Relaxed structures from a DFT study of gaseous SnF3Br; name: bromotrifluorotin

They can include metastable forms and fragments. An ion may have rearranged or come apart. Learned potentials proposed many of the starting structures.

The neutral form of SnF3Br (1 Br, 3 F and 1 Sn atoms, singlet), relaxed in ωB97X-D3(BJ):
5
pbc="F F F"
Sn -0.002 0.027 -0.043
F -1.274 -0.65 -1.26
F 1.659 0.007 -0.934
F -0.434 1.84 0.245
Br 0.051 -1.224 1.992

The cation of SnF3Br (1 Br, 3 F and 1 Sn atoms, charge +1, doublet), relaxed in ωB97X-D3(BJ):
5
pbc="F F F"
Sn -0.034 0.182 -0.28
F -1.361 -0.744 -1.186
F 1.722 -0.069 -0.828
F -0.512 1.856 0.357
Br 0.184 -1.225 1.938

The anion of SnF3Br (1 Br, 3 F and 1 Sn atoms, charge -1, doublet), relaxed in ωB97X-D3(BJ):
5
pbc="F F F"
Sn 0.137 -0.294 -0.101
F -1.601 0.421 -0.63
F 1.066 1.39 0.233
F 0.839 -0.577 -1.948
Br -0.441 -0.941 2.446
